Relaxed structures from a DFT study of P on Si's site at the Si core of the basal 30° Shockley partial in SiC (P63mc)

They can include metastable forms and reference structures, such as a clean host or a free molecule. Learned potentials proposed many of the starting structures, and made any amorphous part.

The defect in the dipole's cell (C448PSi447, charge +1), relaxed in r2SCAN:
896
Lattice="19.1785 -20.1684 -0.681 18.2296 20.1684 0.7312 0 0 12.3107" pbc="T T T"
Si 11.869 0.265 0.047
Si 20.817 -2.2 0.133
C 15.396 -0.33 0.087
C 17.265 -17.956 0.192
Si 20.835 -17.332 0.195
C 20.886 -15.442 0.249
C 20.897 -5.353 0.242
Si 19.105 -4.729 0.229
C 19.052 -2.834 0.159
C 24.433 -2.797 0.185
Si 15.491 -2.219 0.193
Si 26.208 -2.142 0.198
C 15.552 -15.434 0.286
Si 19.115 -14.808 0.26
C 19.14 -12.913 0.291
C 24.501 -12.926 0.314
Si 15.588 -12.286 0.325
Si 20.926 -12.289 0.292
C 15.592 -10.404 0.325
C 20.932 -10.398 0.303
Si 17.37 -9.771 0.302
Si 22.714 -9.762 0.324
C 17.361 -7.879 0.285
C 22.706 -7.86 0.318
Si 15.582 -7.261 0.299
Si 20.918 -7.244 0.284
C 15.562 -5.376 0.272
Si 13.782 -4.756 0.312
Si 24.473 -4.697 0.278
C 13.742 -2.863 0.276
Si 10.25 -2.318 0.337
C 13.806 -12.905 0.364
C 10.257 -10.394 0.427
C 26.288 -10.403 0.384
Si 12.037 -9.774 0.376
C 12.033 -7.894 0.357
Si 10.253 -7.285 0.418
Si 26.285 -7.213 0.392
C 10.249 -5.415 0.421
C 26.281 -5.298 0.359
Si 28.071 -9.769 0.451
C 28.067 -7.855 0.477
Si 8.479 -4.784 0.496
Si 29.895 -4.702 0.542
C 8.486 -2.907 0.536
C 31.673 -5.349 0.596
C 29.937 -2.799 0.602
Si 8.667 0.248 0.592
C 3.219 -2.845 0.666
Si 4.998 -2.221 0.65
Si 31.75 -2.191 0.689
C 5.072 -0.327 0.749
C 31.867 -0.282 0.837
Si 3.325 0.313 0.777
Si 35.42 0.321 0.838
Si 30.126 0.33 0.909
C 3.424 2.203 0.874
Si 7.05 2.788 0.938
C 8.847 2.115 0.989
C 30.144 2.274 1.033
Si 33.74 2.848 0.962
C 7.09 4.685 0.996
Si 5.304 5.338 0.965
Si 7.112 7.86 1.041
P 28.482 2.978 1.141
Si 10.698 5.297 1.122
Si 32.024 5.379 1.07
C 10.69 7.212 1.124
C 28.494 4.767 1.163
Si 26.693 5.417 1.242
C 26.716 7.286 1.231
Si 12.473 7.852 1.206
Si 28.488 7.908 1.172
C 12.465 9.754 1.216
Si 24.926 10.4 1.228
C 24.929 12.279 1.223
Si 12.473 12.922 1.248
C 24.996 2.254 1.317
C 12.498 4.684 1.259
C 23.183 4.753 1.322
Si 16.077 5.35 1.328
Si 21.401 5.374 1.343
C 16.053 7.246 1.284
C 21.385 7.265 1.31
Si 17.828 7.876 1.305
Si 23.152 7.899 1.285
C 17.819 9.766 1.293
C 23.15 9.776 1.266
Si 14.249 10.389 1.262
Si 19.596 10.4 1.293
C 14.253 12.291 1.282
C 19.604 12.293 1.3
Si 17.828 12.915 1.308
Si 23.158 12.909 1.27
C 17.852 14.805 1.339
C 23.174 14.791 1.301
Si 16.082 15.438 1.339
Si 21.41 15.431 1.337
Si 25.066 0.353 1.438
C 14.342 2.189 1.423
C 19.708 2.216 1.428
Si 12.524 2.786 1.354
Si 17.917 2.837 1.427
Si 23.215 2.867 1.373
C 17.867 4.726 1.359
C 16.131 17.335 1.4
Si 17.923 17.964 1.417
C 23.342 -0.297 1.527
Si 19.806 0.32 1.535
C 18 19.86 1.495
C 18.06 -0.322 1.575
Si 14.452 0.298 1.601
C 19.929 -17.959 1.72
Si 18.167 -17.328 1.739
C 16.394 -2.846 1.732
C 21.731 -2.822 1.695
Si 18.15 -2.21 1.686
Si 23.5 -2.183 1.69
C 12.663 -0.352 1.694
C 18.214 -15.439 1.793
Si 16.449 -14.803 1.825
Si 21.793 -14.815 1.797
C 21.818 -12.916 1.828
Si 18.254 -12.289 1.835
C 18.26 -10.402 1.84
Si 20.039 -9.767 1.838
C 14.694 -7.882 1.847
C 20.03 -7.871 1.825
Si 18.248 -7.252 1.817
C 18.225 -5.365 1.78
C 23.582 -5.332 1.82
Si 16.441 -4.739 1.793
Si 21.781 -4.718 1.775
C 27.207 -2.719 1.817
Si 12.828 -2.234 1.808
C 16.471 -12.913 1.855
Si 12.926 -12.276 1.913
Si 23.607 -12.294 1.851
C 12.926 -10.401 1.906
C 23.61 -10.396 1.869
Si 14.703 -9.771 1.867
Si 25.394 -9.761 1.914
C 25.388 -7.847 1.92
Si 12.913 -7.266 1.884
Si 23.597 -7.231 1.861
C 12.894 -5.38 1.867
Si 11.114 -4.758 1.944
Si 27.191 -4.658 1.904
Si 9.364 -9.774 1.975
C 9.363 -7.901 1.962
Si 7.589 -7.276 2.022
Si 28.966 -7.226 2.034
C 7.598 -5.402 2.045
C 11.067 -2.832 1.951
C 28.976 -5.317 2.051
Si 5.838 -4.75 2.105
Si 7.665 -2.259 2.117
Si 29.051 -2.17 2.145
Si 32.582 -4.723 2.159
C 5.876 -2.856 2.164
C 32.63 -2.821 2.225
Si 2.348 -2.208 2.216
C 7.826 -0.367 2.196
Si 34.432 -2.201 2.266
C 2.418 -0.313 2.293
Si 0.667 0.319 2.316
Si 6.025 0.287 2.277
Si 27.639 0.53 2.341
C 34.516 -0.304 2.364
Si 32.76 0.328 2.404
C 6.125 2.175 2.445
Si 4.344 2.82 2.43
C 29.276 -0.295 2.459
C 32.832 2.22 2.489
C 4.394 4.713 2.487
C 27.651 2.386 2.646
Si 9.781 2.727 2.62
Si 31.094 2.874 2.585
C 9.791 4.646 2.626
C 31.126 4.752 2.616
Si 8.001 5.309 2.559
C 8.008 7.222 2.585
Si 29.38 5.415 2.709
C 29.373 7.284 2.697
Si 9.793 7.849 2.653
C 9.787 9.756 2.68
Si 11.57 10.391 2.746
Si 25.842 2.926 2.816
C 25.829 4.79 2.799
Si 13.396 5.329 2.8
Si 24.048 5.4 2.846
C 13.376 7.231 2.76
C 24.045 7.281 2.821
Si 15.154 7.866 2.811
Si 20.493 7.886 2.846
Si 25.817 7.903 2.779
C 15.144 9.759 2.807
C 20.486 9.77 2.83
C 25.817 9.773 2.757
Si 16.925 10.394 2.829
Si 22.261 10.404 2.81
C 11.57 12.301 2.772
C 16.932 12.292 2.842
C 22.268 12.29 2.811
Si 15.153 12.915 2.831
Si 20.495 12.915 2.839
C 11.607 2.136 2.897
C 22.358 2.23 2.931
C 15.192 4.713 2.868
C 20.528 4.736 2.894
Si 18.744 5.361 2.89
C 18.722 7.255 2.85
C 15.178 14.809 2.862
C 20.517 14.802 2.87
Si 18.749 15.436 2.888
C 18.794 17.33 2.945
C 26.059 -0.237 2.991
Si 22.443 0.335 3.047
C 17.039 2.206 2.976
Si 15.239 2.824 2.95
Si 20.574 2.848 2.953
C 15.404 -0.334 3.132
C 20.7 -0.311 3.093
Si 17.149 0.31 3.089
C 19.051 -2.834 3.239
Si 20.814 -2.2 3.214
C 17.264 -17.957 3.266
Si 20.836 -17.333 3.271
C 20.887 -15.442 3.326
Si 19.115 -14.809 3.337
C 15.563 -5.376 3.346
C 20.896 -5.353 3.321
Si 19.104 -4.729 3.308
C 13.743 -2.867 3.333
C 24.451 -2.783 3.262
Si 15.492 -2.222 3.258
Si 26.238 -2.12 3.283
Si 11.792 0.255 3.295
C 15.552 -15.434 3.362
C 13.805 -12.903 3.442
C 19.14 -12.914 3.368
C 24.499 -12.923 3.392
Si 15.587 -12.286 3.401
Si 20.926 -12.289 3.369
C 15.592 -10.404 3.4
C 20.932 -10.398 3.38
Si 17.37 -9.771 3.379
Si 22.714 -9.764 3.401
C 12.033 -7.894 3.434
C 17.362 -7.879 3.361
C 22.705 -7.862 3.395
Si 15.583 -7.261 3.376
Si 20.918 -7.245 3.362
C 26.283 -5.299 3.435
Si 13.783 -4.758 3.384
Si 24.48 -4.69 3.356
C 10.257 -10.393 3.504
C 26.288 -10.403 3.462
Si 12.037 -9.774 3.452
Si 28.071 -9.769 3.528
Si 10.253 -7.286 3.486
Si 26.285 -7.213 3.469
C 10.248 -5.417 3.492
C 28.067 -7.855 3.554
Si 8.476 -4.79 3.585
Si 29.894 -4.703 3.626
C 8.474 -2.917 3.646
Si 10.229 -2.316 3.598
C 31.673 -5.349 3.674
C 3.22 -2.844 3.737
C 29.936 -2.804 3.694
Si 5 -2.221 3.72
Si 31.75 -2.19 3.775
C 5.081 -0.326 3.792
Si 3.328 0.312 3.834
Si 8.593 0.263 3.841
C 31.86 -0.294 3.935
Si 35.422 0.32 3.915
C 3.426 2.202 3.948
Si 30.107 0.346 4.011
Si 7.036 2.803 4.023
Si 33.738 2.847 4.039
Si 5.3 5.343 4.043
C 8.812 2.139 4.086
C 30.204 2.239 4.111
C 7.082 4.695 4.075
Si 7.111 7.86 4.118
C 10.218 -0.507 4.16
Si 28.487 2.935 4.228
C 28.485 4.801 4.244
Si 10.7 5.297 4.197
Si 32.024 5.379 4.152
C 10.691 7.212 4.2
C 12.504 4.688 4.33
Si 26.71 5.418 4.323
C 26.709 7.292 4.31
Si 12.473 7.852 4.283
Si 28.485 7.906 4.251
C 12.465 9.754 4.294
C 23.15 9.776 4.343
Si 14.249 10.389 4.339
Si 24.926 10.4 4.304
C 24.93 12.28 4.299
Si 12.473 12.921 4.326
Si 23.159 12.91 4.345
C 25.011 2.262 4.383
Si 12.537 2.796 4.426
Si 23.225 2.868 4.444
C 17.865 4.725 4.437
C 23.184 4.754 4.399
Si 16.076 5.348 4.406
Si 21.403 5.374 4.42
C 16.053 7.245 4.362
C 21.385 7.265 4.387
Si 17.827 7.876 4.382
Si 23.153 7.899 4.362
C 17.818 9.765 4.37
Si 19.596 10.399 4.37
C 14.253 12.291 4.36
C 19.604 12.292 4.378
Si 17.828 12.915 4.386
C 17.853 14.805 4.417
C 23.174 14.792 4.374
Si 16.082 15.437 4.416
Si 21.41 15.432 4.412
Si 25.112 0.368 4.501
C 14.358 2.191 4.495
C 19.706 2.215 4.507
Si 17.915 2.835 4.506
C 16.132 17.334 4.477
Si 17.923 17.963 4.495
C 23.365 -0.287 4.586
Si 19.796 0.32 4.615
C 18.001 19.859 4.574
C 18.042 -0.32 4.656
Si 14.537 0.297 4.663
C 19.931 -17.96 4.797
Si 18.167 -17.33 4.816
C 16.383 -2.843 4.811
C 21.735 -2.819 4.77
Si 18.143 -2.209 4.764
Si 23.505 -2.175 4.762
C 12.848 -0.367 4.751
C 18.215 -15.44 4.871
Si 16.449 -14.804 4.902
Si 21.79 -14.811 4.876
C 16.469 -12.912 4.932
C 21.817 -12.914 4.907
Si 18.253 -12.289 4.912
Si 23.606 -12.294 4.929
C 18.259 -10.402 4.918
C 23.61 -10.396 4.947
Si 14.708 -9.776 4.945
Si 20.039 -9.768 4.916
C 14.705 -7.894 4.925
C 20.029 -7.872 4.902
Si 18.246 -7.252 4.894
Si 23.598 -7.231 4.937
C 12.928 -5.419 4.944
C 18.222 -5.364 4.858
C 23.583 -5.333 4.893
Si 16.436 -4.738 4.871
Si 21.784 -4.717 4.852
C 27.198 -2.731 4.897
Si 12.874 -2.261 4.881
Si 12.925 -12.272 4.992
C 12.928 -10.397 4.984
Si 25.394 -9.76 4.991
C 9.366 -7.893 5.04
C 25.388 -7.847 4.997
Si 12.931 -7.286 4.961
Si 11.154 -4.837 5.018
Si 27.189 -4.661 4.982
C 11.167 -3.009 5.02
Si 9.366 -9.771 5.053
Si 7.588 -7.278 5.101
Si 28.965 -7.228 5.112
C 7.59 -5.406 5.125
C 28.973 -5.321 5.13
Si 5.828 -4.756 5.184
Si 32.584 -4.726 5.237
C 5.843 -2.87 5.243
Si 7.602 -2.251 5.199
Si 29.023 -2.153 5.224
C 32.637 -2.828 5.303
Si 2.355 -2.209 5.293
Si 34.435 -2.203 5.343
C 7.614 -0.358 5.296
C 2.436 -0.313 5.37
C 34.527 -0.307 5.441
Si 0.675 0.317 5.393
Si 5.928 0.303 5.369
C 29.162 -0.264 5.516
Si 32.777 0.328 5.473
C 6.1 2.189 5.525
Si 4.333 2.832 5.51
C 32.847 2.22 5.573
Si 31.1 2.864 5.646
C 4.388 4.721 5.566
Si 8.003 5.31 5.636
Si 9.8 2.74 5.687
C 9.797 4.653 5.702
C 31.126 4.75 5.692
C 8.008 7.222 5.663
Si 9.793 7.848 5.731
C 27.591 2.369 5.764
Si 29.374 5.422 5.767
C 13.375 7.229 5.839
C 29.377 7.295 5.777
C 9.787 9.755 5.757
C 25.817 9.778 5.836
Si 11.57 10.391 5.823
C 11.57 12.3 5.85
C 10.244 -0.515 5.9
Si 25.838 2.93 5.899
C 15.191 4.713 5.949
C 25.822 4.797 5.877
Si 13.393 5.326 5.881
Si 24.049 5.403 5.923
C 18.723 7.255 5.928
C 24.043 7.284 5.899
Si 15.154 7.865 5.889
Si 20.493 7.885 5.924
Si 25.816 7.906 5.855
C 15.144 9.758 5.884
C 20.487 9.77 5.907
Si 16.925 10.394 5.907
Si 22.262 10.404 5.887
C 16.932 12.291 5.92
C 22.269 12.292 5.889
Si 15.154 12.914 5.908
Si 20.496 12.916 5.917
C 15.179 14.807 5.94
C 20.518 14.803 5.948
C 25.949 -0.285 6.046
C 11.638 2.154 5.956
C 22.367 2.23 6.006
Si 15.236 2.823 6.031
Si 20.58 2.847 6.029
C 20.53 4.735 5.971
Si 18.746 5.361 5.967
Si 18.751 15.436 5.966
C 18.798 17.331 6.023
Si 22.457 0.335 6.114
Si 27.591 0.55 6.141
C 17.037 2.206 6.058
C 15.396 -0.33 6.243
C 20.709 -0.311 6.165
Si 11.869 0.265 6.202
Si 17.145 0.311 6.187
C 17.268 -17.958 6.347
C 19.053 -2.833 6.314
C 24.433 -2.8 6.34
Si 15.491 -2.219 6.349
Si 20.817 -2.2 6.289
Si 20.834 -17.332 6.351
C 15.552 -15.435 6.441
C 20.886 -15.442 6.404
Si 19.114 -14.809 6.415
C 19.14 -12.914 6.446
Si 20.926 -12.289 6.447
C 17.362 -7.879 6.44
Si 20.918 -7.244 6.439
C 15.562 -5.376 6.427
C 20.897 -5.353 6.397
Si 19.105 -4.729 6.385
Si 24.473 -4.698 6.434
C 13.742 -2.863 6.431
Si 26.208 -2.141 6.353
C 13.805 -12.904 6.52
C 24.501 -12.926 6.469
Si 15.586 -12.287 6.48
C 15.592 -10.404 6.481
C 20.932 -10.398 6.458
C 26.288 -10.403 6.54
Si 12.037 -9.773 6.531
Si 17.37 -9.771 6.458
Si 22.714 -9.763 6.479
C 12.033 -7.893 6.512
C 22.706 -7.86 6.473
Si 15.583 -7.26 6.454
Si 26.285 -7.213 6.547
C 26.281 -5.299 6.514
Si 13.782 -4.756 6.467
Si 10.25 -2.318 6.493
C 10.258 -10.392 6.583
Si 28.071 -9.769 6.606
C 28.067 -7.856 6.632
Si 10.253 -7.285 6.573
C 10.249 -5.414 6.577
Si 8.479 -4.785 6.651
Si 29.896 -4.702 6.699
C 8.486 -2.907 6.691
Si 8.667 0.248 6.747
C 31.673 -5.351 6.752
C 3.219 -2.845 6.821
C 29.94 -2.802 6.759
Si 4.998 -2.221 6.806
Si 31.755 -2.195 6.845
C 5.072 -0.327 6.904
Si 3.324 0.312 6.933
C 31.88 -0.298 6.992
Si 35.422 0.32 6.993
C 3.423 2.203 7.029
Si 30.144 0.34 7.066
C 8.847 2.115 7.145
Si 7.05 2.788 7.093
Si 33.742 2.845 7.117
Si 5.303 5.338 7.12
C 30.201 2.24 7.182
C 7.09 4.685 7.151
Si 32.021 5.376 7.225
Si 7.112 7.86 7.196
Si 28.482 2.967 7.296
C 28.489 4.822 7.318
Si 10.698 5.297 7.278
C 10.69 7.212 7.279
Si 28.487 7.907 7.328
C 12.498 4.684 7.414
Si 26.709 5.422 7.396
C 16.054 7.246 7.439
C 26.709 7.297 7.387
Si 12.473 7.852 7.361
Si 23.152 7.898 7.44
C 12.465 9.754 7.371
C 17.819 9.765 7.448
C 23.15 9.776 7.421
Si 14.249 10.389 7.417
Si 19.597 10.399 7.448
Si 24.926 10.4 7.383
C 14.254 12.291 7.437
C 24.929 12.28 7.379
Si 12.473 12.921 7.403
Si 23.158 12.909 7.425
C 25.003 2.252 7.47
Si 12.524 2.786 7.51
Si 23.225 2.866 7.527
C 17.867 4.726 7.514
C 23.184 4.752 7.477
Si 16.078 5.349 7.483
Si 21.403 5.373 7.498
C 21.385 7.264 7.465
Si 17.828 7.876 7.46
C 19.604 12.292 7.455
Si 17.828 12.915 7.464
C 17.853 14.805 7.495
C 23.174 14.791 7.456
Si 16.082 15.437 7.494
Si 21.41 15.431 7.492
Si 25.072 0.35 7.592
C 14.342 2.189 7.578
C 19.711 2.216 7.584
Si 17.919 2.837 7.583
C 16.132 17.334 7.555
Si 17.923 17.963 7.572
C 18.061 -0.321 7.73
C 23.343 -0.297 7.681
Si 19.807 0.32 7.69
C 18.001 19.859 7.651
Si 18.15 -2.21 7.841
Si 23.5 -2.184 7.844
C 12.663 -0.352 7.85
Si 14.452 0.298 7.756
C 19.928 -17.959 7.876
Si 18.166 -17.329 7.895
C 18.214 -15.44 7.949
C 18.226 -5.365 7.936
Si 16.441 -4.739 7.948
Si 21.781 -4.719 7.931
C 16.394 -2.846 7.888
C 21.73 -2.822 7.85
Si 16.449 -14.804 7.979
Si 21.793 -14.815 7.953
C 16.47 -12.913 8.01
C 21.818 -12.916 7.984
Si 18.253 -12.289 7.99
Si 23.607 -12.294 8.006
C 18.26 -10.402 7.995
C 23.609 -10.396 8.024
Si 14.703 -9.77 8.022
Si 20.039 -9.767 7.994
C 14.694 -7.881 8.002
C 20.03 -7.871 7.98
Si 12.914 -7.265 8.039
Si 18.248 -7.252 7.972
Si 23.597 -7.231 8.016
C 12.894 -5.38 8.023
C 23.582 -5.334 7.975
C 27.207 -2.721 7.971
Si 12.828 -2.234 7.963
Si 12.925 -12.273 8.069
C 12.928 -10.398 8.062
Si 9.364 -9.774 8.13
Si 25.394 -9.761 8.069
C 9.363 -7.901 8.118
C 25.388 -7.848 8.075
Si 11.114 -4.758 8.099
Si 27.191 -4.658 8.059
C 11.067 -2.833 8.106
Si 7.589 -7.276 8.178
Si 28.966 -7.226 8.189
C 7.598 -5.402 8.201
C 28.976 -5.318 8.206
Si 5.838 -4.75 8.261
Si 32.582 -4.724 8.315
C 5.876 -2.856 8.319
Si 7.665 -2.259 8.273
Si 29.051 -2.164 8.298
C 32.632 -2.825 8.383
Si 2.348 -2.209 8.371
Si 34.433 -2.203 8.422
C 7.826 -0.367 8.351
C 2.418 -0.314 8.449
Si 6.025 0.287 8.432
C 34.52 -0.306 8.521
Si 0.667 0.318 8.472
Si 27.635 0.545 8.503
C 29.273 -0.294 8.609
Si 32.764 0.327 8.556
C 6.124 2.175 8.6
Si 4.343 2.82 8.585
C 4.394 4.713 8.643
C 32.844 2.219 8.652
Si 31.096 2.862 8.717
Si 8.001 5.309 8.715
C 8.008 7.222 8.74
Si 9.781 2.727 8.775
C 9.791 4.646 8.781
C 31.125 4.749 8.77
Si 29.373 5.421 8.844
Si 9.793 7.849 8.808
C 9.787 9.755 8.835
C 27.62 2.364 8.873
C 13.376 7.231 8.916
C 29.376 7.294 8.859
Si 25.816 7.906 8.931
C 25.816 9.776 8.914
Si 11.57 10.391 8.901
C 11.57 12.3 8.928
Si 25.852 2.92 8.979
C 15.192 4.713 9.023
C 20.53 4.736 9.049
C 25.828 4.79 8.953
Si 13.396 5.329 8.955
Si 18.745 5.361 9.046
Si 24.052 5.399 8.999
C 18.722 7.255 9.006
C 24.044 7.282 8.976
Si 15.155 7.866 8.966
Si 20.493 7.885 9.002
C 15.145 9.759 8.962
C 20.487 9.77 8.985
Si 16.926 10.394 8.984
Si 22.262 10.403 8.965
C 16.932 12.291 8.998
C 22.268 12.29 8.967
Si 15.153 12.914 8.986
Si 20.495 12.915 8.995
C 15.178 14.808 9.018
C 20.517 14.801 9.026
Si 18.749 15.436 9.043
C 26.055 -0.248 9.145
C 11.607 2.135 9.052
C 17.04 2.206 9.131
C 22.365 2.229 9.087
Si 15.24 2.824 9.105
Si 20.579 2.848 9.109
C 18.794 17.33 9.101
C 20.701 -0.311 9.248
Si 17.15 0.31 9.244
Si 22.445 0.334 9.201
C 15.405 -0.334 9.287
C 17.265 -17.957 9.426
Si 20.836 -17.333 9.427
C 19.051 -2.834 9.395
C 24.448 -2.787 9.417
Si 15.492 -2.222 9.414
Si 20.814 -2.2 9.368
Si 26.235 -2.122 9.434
C 15.552 -15.434 9.518
C 20.887 -15.442 9.482
Si 19.115 -14.809 9.492
C 19.14 -12.914 9.524
C 24.499 -12.923 9.547
Si 20.926 -12.289 9.524
C 20.932 -10.398 9.536
Si 17.37 -9.771 9.535
C 17.362 -7.879 9.516
Si 15.583 -7.261 9.531
Si 20.918 -7.245 9.518
C 15.563 -5.376 9.502
C 20.896 -5.353 9.477
Si 13.783 -4.758 9.539
Si 19.104 -4.729 9.464
Si 24.478 -4.692 9.51
C 13.743 -2.867 9.488
Si 11.792 0.255 9.451
C 13.805 -12.904 9.597
Si 15.587 -12.286 9.556
C 15.592 -10.404 9.555
C 26.288 -10.403 9.617
Si 12.037 -9.774 9.607
Si 22.714 -9.764 9.557
C 12.033 -7.894 9.589
C 22.705 -7.862 9.551
Si 10.253 -7.286 9.641
Si 26.285 -7.213 9.624
C 10.248 -5.417 9.647
C 26.283 -5.299 9.59
C 10.257 -10.393 9.662
Si 28.071 -9.769 9.684
C 28.067 -7.855 9.709
Si 8.476 -4.79 9.74
C 31.672 -5.35 9.83
Si 29.894 -4.703 9.78
C 8.474 -2.917 9.802
C 29.935 -2.803 9.848
Si 10.229 -2.317 9.753
C 3.22 -2.844 9.893
Si 5 -2.221 9.875
Si 31.749 -2.19 9.928
C 5.082 -0.327 9.948
Si 3.329 0.312 9.99
Si 8.593 0.263 9.997
C 31.858 -0.293 10.088
Si 35.422 0.32 10.071
C 3.426 2.202 10.104
Si 30.105 0.348 10.155
C 8.812 2.139 10.241
Si 7.036 2.803 10.178
Si 33.738 2.848 10.194
C 7.082 4.696 10.231
Si 5.3 5.343 10.198
C 10.218 -0.507 10.315
C 30.205 2.24 10.266
Si 32.024 5.379 10.297
Si 7.111 7.86 10.274
Si 28.488 2.937 10.38
C 28.485 4.802 10.399
Si 10.7 5.297 10.352
C 10.691 7.212 10.356
Si 12.473 7.852 10.439
Si 28.485 7.906 10.405
C 12.465 9.753 10.449
C 12.504 4.688 10.485
Si 26.709 5.419 10.47
C 16.053 7.245 10.517
C 21.386 7.264 10.543
C 26.709 7.293 10.464
Si 17.828 7.876 10.538
Si 23.153 7.899 10.517
C 17.818 9.765 10.526
C 23.15 9.776 10.499
Si 14.249 10.389 10.495
Si 19.596 10.399 10.526
Si 24.926 10.4 10.46
C 14.253 12.291 10.515
C 19.604 12.292 10.533
C 24.93 12.28 10.456
Si 12.473 12.921 10.481
Si 17.828 12.915 10.542
Si 23.159 12.91 10.501
C 23.174 14.792 10.529
Si 25.111 0.366 10.65
C 14.358 2.191 10.65
C 25.016 2.26 10.551
Si 12.537 2.796 10.581
Si 23.227 2.867 10.605
C 17.866 4.725 10.592
C 23.185 4.753 10.555
Si 16.076 5.348 10.561
Si 21.403 5.374 10.575
C 17.853 14.805 10.573
Si 16.082 15.437 10.572
Si 21.41 15.432 10.568
C 16.132 17.334 10.633
C 23.364 -0.288 10.742
C 19.706 2.215 10.662
Si 17.915 2.835 10.661
Si 17.923 17.963 10.65
C 18.001 19.859 10.73
C 18.042 -0.32 10.811
Si 14.537 0.297 10.818
Si 19.796 0.319 10.769
C 21.735 -2.819 10.925
Si 18.143 -2.209 10.92
Si 23.504 -2.176 10.916
C 12.848 -0.367 10.906
C 19.931 -17.96 10.953
Si 18.168 -17.329 10.972
C 18.215 -15.44 11.027
Si 21.79 -14.811 11.031
Si 18.246 -7.252 11.05
C 18.222 -5.364 11.014
C 23.583 -5.334 11.049
Si 16.436 -4.738 11.026
Si 21.784 -4.717 11.007
C 16.383 -2.843 10.966
Si 12.874 -2.261 11.037
Si 16.449 -14.804 11.057
C 16.47 -12.912 11.088
C 21.817 -12.913 11.062
Si 12.926 -12.274 11.147
Si 18.253 -12.289 11.068
Si 23.606 -12.294 11.085
C 12.927 -10.4 11.14
C 18.259 -10.402 11.073
C 23.61 -10.396 11.103
Si 14.708 -9.777 11.1
Si 20.039 -9.768 11.072
Si 25.394 -9.76 11.147
C 14.705 -7.895 11.08
C 20.029 -7.871 11.058
Si 12.93 -7.286 11.116
Si 23.598 -7.231 11.093
C 12.928 -5.42 11.1
Si 27.188 -4.662 11.137
C 27.196 -2.73 11.053
Si 9.366 -9.77 11.208
C 9.365 -7.893 11.196
C 25.388 -7.847 11.153
Si 11.154 -4.838 11.173
C 11.168 -3.009 11.176
Si 7.588 -7.277 11.257
Si 28.965 -7.228 11.267
C 7.59 -5.406 11.281
C 28.973 -5.321 11.285
Si 5.829 -4.755 11.339
Si 32.583 -4.724 11.392
C 5.843 -2.87 11.398
Si 7.602 -2.251 11.354
Si 2.355 -2.209 11.449
Si 29.019 -2.156 11.374
C 32.635 -2.824 11.46
Si 34.434 -2.201 11.498
C 7.614 -0.358 11.451
C 2.437 -0.313 11.525
Si 0.675 0.317 11.549
Si 5.928 0.303 11.524
C 34.522 -0.304 11.597
Si 32.772 0.331 11.625
C 29.157 -0.26 11.666
C 6.1 2.189 11.68
C 32.837 2.222 11.735
Si 4.333 2.832 11.665
C 4.388 4.721 11.721
Si 9.8 2.74 11.843
Si 31.096 2.876 11.782
C 31.129 4.753 11.846
Si 8.003 5.31 11.792
C 8.008 7.222 11.818
C 9.797 4.653 11.858
Si 29.382 5.419 11.903
C 29.374 7.286 11.939
Si 9.793 7.848 11.886
C 9.787 9.755 11.913
C 27.618 2.394 11.993
C 25.822 4.797 12.033
Si 13.393 5.326 12.036
C 13.375 7.229 11.995
Si 15.154 7.865 12.044
Si 25.817 7.904 12.008
C 15.144 9.759 12.04
C 25.818 9.776 11.993
Si 11.57 10.391 11.979
Si 22.262 10.404 12.043
C 11.569 12.3 12.005
C 22.269 12.292 12.044
C 10.244 -0.515 12.055
C 11.638 2.154 12.111
Si 25.824 2.936 12.066
C 15.19 4.713 12.104
C 20.53 4.735 12.126
Si 18.745 5.361 12.123
Si 24.045 5.404 12.078
C 18.723 7.255 12.083
C 24.044 7.284 12.055
Si 20.493 7.886 12.079
C 20.487 9.771 12.063
Si 16.925 10.394 12.062
C 16.932 12.291 12.075
Si 15.153 12.914 12.064
Si 20.496 12.916 12.072
C 15.178 14.808 12.095
C 20.518 14.803 12.103
Si 18.751 15.436 12.121
C 25.946 -0.277 12.203
C 17.037 2.206 12.213
C 22.363 2.23 12.162
Si 15.236 2.823 12.186
Si 20.577 2.847 12.185
C 18.798 17.332 12.179
C 20.708 -0.311 12.321
Si 17.145 0.311 12.342
Si 22.455 0.334 12.268
Si 27.59 0.536 12.302
